Relaxed structures from a DFT study of one Fe atom on free-standing pristine monolayer GaS

They can include metastable forms and reference structures, such as a clean host or a free molecule. Learned potentials proposed many of the starting structures, and made any amorphous part.

A slab (FeGa32S32), relaxed in r2SCAN+rVV10:
65
Lattice="14.3082 0 0 -7.1541 12.3913 0 0 0 19" pbc="T T F"
S 1.895 0.953 6.916
S 12.411 0.954 6.92
S -0.002 4.238 6.919
S 5.359 1.021 7.214
S 8.946 1.02 7.212
S 3.564 4.106 7.22
S 7.152 4.119 7.158
S 10.741 4.106 7.219
S -1.792 7.206 7.21
S 1.789 7.205 7.212
S 5.369 7.208 7.157
S 8.936 7.209 7.158
S -3.586 10.312 7.214
S -0.001 10.309 7.156
S 3.583 10.311 7.213
S 7.153 10.322 7.22
Ga 0 2.048 7.58
Ga -1.742 5.117 8.25
Ga 1.739 5.116 8.25
Ga 3.522 2.021 8.252
Ga 10.78 2.022 8.251
Ga 7.153 2.07 8.257
Ga 5.376 5.153 8.253
Ga 8.929 5.153 8.252
Ga -3.597 8.233 8.257
Ga 3.595 8.233 8.258
Ga 7.152 8.23 8.253
Ga -0.002 8.262 8.264
Ga -1.773 11.332 8.265
Ga 1.771 11.333 8.264
Ga -5.371 11.401 8.252
Ga 5.367 11.4 8.252
Ga 0.003 2.045 9.951
Ga 3.523 2.003 10.727
Ga 10.781 2.004 10.726
Ga 7.153 2.065 10.679
Ga -1.727 5.124 10.724
Ga 1.723 5.123 10.724
Ga 5.372 5.151 10.69
Ga 8.933 5.151 10.689
Ga -3.592 8.234 10.679
Ga 3.589 8.235 10.68
Ga 7.152 8.235 10.689
Ga -0.002 8.262 10.699
Ga -1.772 11.331 10.699
Ga 1.77 11.332 10.699
Ga -5.354 11.41 10.727
Ga 5.351 11.41 10.726
S 5.384 1.021 11.735
S 8.922 1.021 11.737
S 3.563 4.106 11.719
S 10.741 4.107 11.719
S -1.804 7.224 11.737
S 1.801 7.224 11.736
S -3.573 10.289 11.735
S 3.571 10.29 11.736
S 7.153 10.323 11.719
S 7.152 4.118 11.773
S 5.368 7.209 11.773
S 8.937 7.209 11.773
S -0.001 10.308 11.799
S 1.962 0.915 12.018
S 12.349 0.919 12.011
S -0.002 4.303 12.003
Fe 0.002 2.042 12.084

A slab (FeGa32S32), relaxed in r2SCAN+rVV10:
65
Lattice="14.3082 0 0 -7.1541 12.3913 0 0 0 19" pbc="T T F"
S 12.518 1.155 6.917
S 3.47 10.265 6.915
S 7.258 10.266 6.917
S 1.776 1.027 7.216
S 5.364 1.039 7.153
S 8.953 1.027 7.216
S 0 4.123 7.209
S 3.581 4.128 7.153
S 7.148 4.128 7.153
S 10.729 4.123 7.209
S -1.79 7.229 7.151
S 1.794 7.231 7.208
S 5.364 7.242 7.216
S 8.934 7.231 7.208
S -3.584 10.332 7.208
S 0.004 10.332 7.208
Ga 5.364 11.359 7.583
Ga -0.05 2.034 8.249
Ga 10.779 2.034 8.249
Ga 3.588 2.073 8.249
Ga 7.141 2.073 8.249
Ga 5.364 5.15 8.249
Ga 3.579 8.32 8.248
Ga 7.15 8.32 8.248
Ga -5.419 11.333 8.249
Ga 1.839 11.333 8.248
Ga -1.79 5.182 8.26
Ga 1.806 5.153 8.253
Ga 8.922 5.153 8.253
Ga -3.562 8.252 8.26
Ga -0.017 8.252 8.259
Ga -1.79 11.382 8.253
Ga 5.364 11.358 9.953
Ga -0.067 2.042 10.724
Ga 10.796 2.042 10.724
Ga 3.583 2.071 10.686
Ga 7.145 2.071 10.686
Ga -1.79 5.184 10.694
Ga 1.802 5.156 10.675
Ga 5.365 5.155 10.686
Ga 8.927 5.156 10.675
Ga -3.561 8.252 10.694
Ga -0.018 8.252 10.694
Ga 3.564 8.33 10.723
Ga 7.165 8.33 10.723
Ga -5.42 11.315 10.723
Ga 1.841 11.315 10.723
Ga -1.79 11.376 10.675
S 1.775 1.026 11.717
S 8.954 1.026 11.716
S 0.013 4.146 11.731
S 10.716 4.146 11.731
S 1.782 7.21 11.731
S 5.364 7.243 11.716
S 8.947 7.21 11.731
S -3.559 10.332 11.731
S -0.02 10.332 11.731
S 5.364 1.038 11.769
S 3.58 4.129 11.769
S 7.149 4.129 11.769
S -1.79 7.229 11.794
S 12.519 1.232 12.012
S 3.406 10.229 12.01
S 7.323 10.229 12.01
Fe 5.365 11.361 12.085

A slab (FeGa32S32, net moment 2 μB), relaxed in r2SCAN+rVV10:
65
Lattice="14.3082 0 0 -7.1541 12.3913 0 0 0 19" pbc="T T F"
S 1.789 1.035 6.403
S 5.364 1.031 6.413
S 8.934 1.029 6.404
S 12.506 1.036 6.403
S -0.002 4.138 6.402
S 3.574 4.133 6.412
S 7.151 4.13 6.411
S 10.729 4.135 6.405
S -1.791 7.229 6.413
S 1.784 7.228 6.412
S 5.357 7.225 6.406
S 8.943 7.227 6.407
S -3.573 10.323 6.403
S -0.005 10.325 6.412
S 3.566 10.321 6.404
S 7.148 10.315 6.402
Ga -0.008 2.068 7.458
Ga 3.575 2.066 7.488
Ga 7.153 2.065 7.485
Ga 10.716 2.071 7.491
Ga -1.793 5.163 7.481
Ga 1.786 5.163 7.484
Ga 5.364 5.164 7.486
Ga 8.941 5.164 7.484
Ga 7.15 8.249 7.492
Ga -3.581 8.259 7.483
Ga -0.003 8.261 7.487
Ga 3.574 8.257 7.482
Ga -5.369 11.354 7.457
Ga -1.791 11.359 7.484
Ga 1.782 11.361 7.481
Ga 5.359 11.357 7.457
Ga 0.002 2.082 9.898
Ga 3.585 2.071 9.935
Ga 7.158 2.066 9.923
Ga 10.732 2.069 9.941
Ga -1.795 5.163 9.921
Ga 1.788 5.163 9.923
Ga 5.367 5.167 9.923
Ga 8.942 5.163 9.92
Ga -3.581 8.258 9.922
Ga -0.002 8.261 9.925
Ga 3.576 8.255 9.921
Ga 7.158 8.261 9.943
Ga -5.352 11.355 9.897
Ga -1.79 11.36 9.924
Ga 1.782 11.363 9.92
Ga 5.352 11.353 9.896
S 1.742 1.008 11.025
S 5.368 1.034 11.001
S 8.94 1.032 11
S 12.579 1 11.027
S -0.004 4.128 10.997
S 3.577 4.134 11
S 7.154 4.131 10.998
S 10.727 4.135 10.999
S -1.793 7.227 10.996
S 1.788 7.227 10.998
S 5.362 7.228 11.001
S 8.943 7.223 11
S -3.584 10.327 10.998
S -0.003 10.328 10.998
S 3.576 10.327 10.989
S 7.154 10.399 11.028
Fe 0.054 0.008 12.598

A slab (FeGa32S32, net moment 2 μB), relaxed in r2SCAN+rVV10:
65
Lattice="14.3082 0 0 -7.1541 12.3913 0 0 0 19" pbc="T T F"
S 1.787 1.034 6.084
S 5.371 1.028 6.067
S 8.941 1.034 6.084
S 12.511 1.028 6.068
S 0 4.141 6.068
S 3.574 4.141 6.068
S 7.152 4.131 6.084
S 10.731 4.131 6.085
S -1.79 7.229 6.084
S 1.787 7.23 6.086
S 5.364 7.229 6.085
S 8.941 7.23 6.085
S -3.57 10.324 6.068
S -0.001 10.327 6.086
S 3.575 10.327 6.086
S 7.144 10.324 6.068
Ga -0.012 2.073 7.136
Ga 3.587 2.073 7.136
Ga -5.367 11.347 7.135
Ga 7.15 2.064 7.154
Ga 10.733 2.064 7.155
Ga -1.787 5.163 7.155
Ga 1.787 5.162 7.153
Ga 5.361 5.163 7.155
Ga 8.941 5.164 7.156
Ga -3.578 8.265 7.155
Ga -0.002 8.262 7.158
Ga 3.576 8.262 7.158
Ga 7.152 8.265 7.155
Ga -1.792 11.361 7.152
Ga 1.787 11.36 7.157
Ga 5.366 11.361 7.153
Ga -0.024 2.079 9.572
Ga 3.598 2.079 9.573
Ga 7.151 2.065 9.594
Ga 10.732 2.065 9.595
Ga -1.788 5.163 9.595
Ga 1.787 5.16 9.595
Ga 5.362 5.163 9.595
Ga 8.941 5.164 9.594
Ga -3.578 8.264 9.595
Ga -0.002 8.261 9.596
Ga 3.577 8.261 9.596
Ga 7.153 8.265 9.595
Ga -5.367 11.334 9.571
Ga -1.794 11.362 9.594
Ga 1.787 11.361 9.595
Ga 5.368 11.362 9.595
S 1.787 1.032 10.667
S 5.362 1.034 10.674
S 8.941 1.036 10.667
S 12.522 1.034 10.674
S -0.001 4.129 10.674
S 3.575 4.129 10.674
S 7.152 4.131 10.666
S 10.73 4.131 10.667
S -1.791 7.229 10.668
S 1.787 7.227 10.667
S 5.366 7.229 10.668
S 8.941 7.23 10.667
S -3.581 10.33 10.674
S -0.004 10.329 10.667
S 3.578 10.329 10.667
S 7.155 10.33 10.675
Fe 1.771 0.984 12.933

A slab (FeGa32S32), relaxed in r2SCAN+rVV10:
65
Lattice="14.3082 0 0 -7.1541 12.3913 0 0 0 19" pbc="T T F"
S 1.777 1.028 7.12
S 5.36 1.03 7.107
S 8.945 1.031 7.107
S 12.528 1.028 7.12
S -0.002 4.144 7.09
S 3.571 4.13 7.106
S 7.152 4.132 7.078
S 10.734 4.129 7.107
S -1.791 7.229 7.109
S 1.788 7.229 7.109
S 5.363 7.235 7.105
S 8.942 7.235 7.104
S -3.57 10.322 7.096
S -0.002 10.329 7.11
S 3.566 10.322 7.094
S 7.152 10.341 7.124
Ga -0.001 2.09 8.182
Ga 3.569 2.063 8.171
Ga 7.152 2.074 8.167
Ga 10.737 2.063 8.171
Ga -1.786 5.165 8.183
Ga 1.782 5.165 8.183
Ga 5.37 5.161 8.166
Ga 8.934 5.161 8.165
Ga -3.576 8.264 8.184
Ga -0.002 8.262 8.182
Ga 3.573 8.265 8.183
Ga 7.153 8.269 8.17
Ga -5.349 11.351 8.188
Ga -1.791 11.356 8.186
Ga 1.788 11.356 8.186
Ga 5.344 11.35 8.187
Ga -0.001 2.067 10.622
Ga 3.593 2.076 10.607
Ga 7.152 2.072 10.602
Ga 10.713 2.075 10.607
Ga -1.787 5.157 10.623
Ga 1.783 5.157 10.623
Ga 5.369 5.161 10.601
Ga 8.935 5.161 10.601
Ga 7.153 8.239 10.605
Ga -3.581 8.264 10.624
Ga -0.001 8.261 10.62
Ga 3.578 8.265 10.623
Ga -5.36 11.359 10.626
Ga -1.796 11.36 10.626
Ga 1.793 11.36 10.626
Ga 5.355 11.36 10.625
S 5.38 1.042 11.681
S 8.924 1.042 11.68
S -0.002 4.125 11.705
S 3.59 4.141 11.68
S 7.152 4.132 11.68
S 10.713 4.142 11.68
S -1.79 7.226 11.69
S 1.787 7.226 11.689
S 5.363 7.212 11.68
S 8.942 7.211 11.681
S -3.579 10.325 11.706
S -0.001 10.327 11.69
S 3.576 10.325 11.706
Fe -0.006 0.008 11.852
S 1.946 1.112 11.918
S 12.358 1.116 11.922
S 7.155 10.155 11.907

A slab (FeGa32S32), relaxed in r2SCAN+rVV10:
65
Lattice="14.3082 0 0 -7.1541 12.3913 0 0 0 19" pbc="T T F"
S 12.548 1.016 6.828
S 1.819 1.032 7.209
S 5.388 1.025 7.209
S 8.968 1.027 7.225
S 0.026 4.148 7.175
S 3.599 4.123 7.202
S 7.171 4.12 7.199
S 10.748 4.111 7.225
S -1.775 7.217 7.21
S 1.807 7.217 7.22
S 5.383 7.212 7.202
S 8.96 7.211 7.209
S -3.57 10.322 7.214
S 0.016 10.319 7.21
S 3.574 10.294 7.175
S 7.17 10.299 7.209
Ga -0.047 2.051 8.128
Ga 5.353 11.406 8.129
Ga 10.862 1.989 8.183
Ga 3.605 2.064 8.283
Ga 7.177 2.063 8.283
Ga -1.768 5.145 8.283
Ga 1.812 5.147 8.282
Ga 5.388 5.15 8.28
Ga 8.956 5.143 8.283
Ga 3.603 8.247 8.282
Ga 7.168 8.236 8.283
Ga -3.563 8.251 8.281
Ga 0.01 8.254 8.282
Ga 1.814 11.349 8.284
Ga -5.363 11.357 8.284
Ga -1.774 11.35 8.281
Fe 12.617 0.976 9.5
Ga 3.605 2.064 10.717
Ga 7.177 2.063 10.717
Ga -1.768 5.145 10.717
Ga 1.813 5.147 10.718
Ga 5.388 5.15 10.72
Ga 8.956 5.143 10.717
Ga 3.602 8.247 10.718
Ga 7.168 8.236 10.717
Ga -3.563 8.251 10.719
Ga 0.01 8.254 10.718
Ga 1.814 11.349 10.717
Ga -5.363 11.357 10.716
Ga -1.774 11.35 10.719
Ga 10.862 1.989 10.817
Ga -0.047 2.052 10.872
Ga 5.353 11.406 10.872
S 1.819 1.032 11.791
S 5.388 1.025 11.791
S 8.968 1.027 11.775
S 0.025 4.148 11.825
S 3.6 4.123 11.798
S 7.171 4.12 11.802
S 10.748 4.111 11.775
S -1.775 7.217 11.791
S 1.807 7.217 11.78
S 5.383 7.212 11.798
S 8.96 7.211 11.791
S -3.57 10.322 11.786
S 0.016 10.319 11.791
S 3.574 10.294 11.825
S 7.17 10.3 11.791
S 12.548 1.016 12.172

A slab (FeGa32S32), relaxed in r2SCAN+rVV10:
65
Lattice="14.3082 0 0 -7.1541 12.3913 0 0 0 19" pbc="T T F"
S 7.15 10.335 6.827
S 1.801 1.033 7.213
S 5.369 1.033 7.202
S 8.937 1.033 7.203
S 12.504 1.041 7.202
S 0 4.116 7.214
S 3.581 4.13 7.208
S 7.153 4.127 7.199
S 10.724 4.131 7.211
S -1.791 7.223 7.209
S 1.792 7.223 7.21
S 5.374 7.23 7.228
S 8.937 7.229 7.221
S -3.553 10.317 7.178
S -0.002 10.325 7.221
S 3.546 10.317 7.174
Ga -5.409 11.296 8.135
Ga 5.396 11.309 8.121
Ga 7.159 8.387 8.182
Ga -0.001 2.046 8.284
Ga 3.589 2.066 8.283
Ga 7.153 2.068 8.28
Ga 10.718 2.066 8.283
Ga -1.789 5.158 8.281
Ga 1.789 5.158 8.281
Ga 5.373 5.16 8.283
Ga 8.931 5.163 8.283
Ga -3.582 8.265 8.283
Ga -0.001 8.25 8.282
Ga 3.582 8.266 8.284
Ga -1.793 11.365 8.282
Ga 1.787 11.365 8.282
Fe 7.139 10.412 9.5
Ga -0.001 2.045 10.717
Ga 3.589 2.066 10.717
Ga 7.153 2.068 10.72
Ga 10.718 2.066 10.717
Ga -1.789 5.158 10.719
Ga 1.789 5.157 10.719
Ga 5.373 5.159 10.717
Ga 8.931 5.162 10.717
Ga -3.582 8.265 10.717
Ga -0.001 8.25 10.718
Ga 3.582 8.266 10.716
Ga -1.793 11.365 10.718
Ga 1.787 11.365 10.718
Ga 7.159 8.387 10.818
Ga -5.41 11.296 10.866
Ga 5.396 11.309 10.879
S 1.801 1.033 11.788
S 5.37 1.033 11.798
S 8.937 1.033 11.797
S 12.504 1.041 11.798
S -0.001 4.116 11.786
S 3.581 4.13 11.792
S 7.153 4.127 11.801
S 10.724 4.131 11.789
S -1.791 7.222 11.791
S 1.792 7.223 11.79
S 5.374 7.229 11.772
S 8.937 7.229 11.779
S -3.553 10.317 11.822
S -0.002 10.325 11.779
S 3.546 10.317 11.826
S 7.15 10.334 12.173

A slab (FeGa32S32), relaxed in r2SCAN+rVV10:
65
Lattice="14.3082 0 0 -7.1541 12.3913 0 0 0 19" pbc="T T F"
S 1.842 1.079 7.032
S 12.441 1.078 7.034
S 7.14 10.256 7.032
S 5.36 1.042 7.279
S 8.923 1.042 7.279
S 3.57 4.143 7.279
S 7.141 4.138 7.252
S 10.713 4.142 7.279
S -1.799 7.237 7.271
S 1.773 7.237 7.271
S 5.351 7.228 7.279
S 8.931 7.228 7.279
S -0.013 10.33 7.271
S -0.013 4.064 7.379
S -3.654 10.37 7.379
S 3.627 10.37 7.379
Ga -0.012 1.833 8.262
Ga 3.519 2.047 8.297
Ga 10.763 2.047 8.297
Ga 7.141 2.084 8.343
Ga -1.804 5.164 8.342
Ga 1.778 5.164 8.342
Ga 5.363 5.164 8.343
Ga 8.919 5.164 8.343
Ga -3.596 8.269 8.342
Ga -0.013 8.268 8.343
Ga 3.57 8.269 8.342
Ga 7.141 8.32 8.297
Ga -1.806 11.371 8.342
Ga 1.779 11.371 8.342
Ga -5.587 11.487 8.262
Ga 5.56 11.485 8.263
Fe 14.298 0.005 10.044
Ga 3.533 2.054 10.759
Ga 7.141 2.091 10.777
Ga 10.749 2.055 10.759
Ga -1.838 5.198 10.77
Ga 1.812 5.198 10.77
Ga 5.369 5.161 10.777
Ga 8.914 5.161 10.777
Ga -3.584 8.222 10.77
Ga 3.558 8.222 10.77
Ga -0.013 8.268 10.788
Ga 7.141 8.303 10.759
Ga -1.759 11.383 10.77
Ga 1.733 11.383 10.77
Ga -0.013 2.169 10.904
Ga -5.293 11.316 10.906
Ga 5.269 11.317 10.904
S 5.349 1.052 11.838
S 8.934 1.052 11.838
S 3.573 4.128 11.838
S 10.71 4.128 11.838
S 5.365 7.232 11.838
S 8.918 7.232 11.838
S 7.141 4.137 11.879
S -0.013 4.203 11.859
S -1.799 7.236 11.881
S 1.774 7.236 11.881
S -3.532 10.299 11.86
S -0.013 10.331 11.881
S 3.508 10.3 11.859
S 1.81 1.06 11.968
S 12.472 1.059 11.967
S 7.141 10.293 11.968
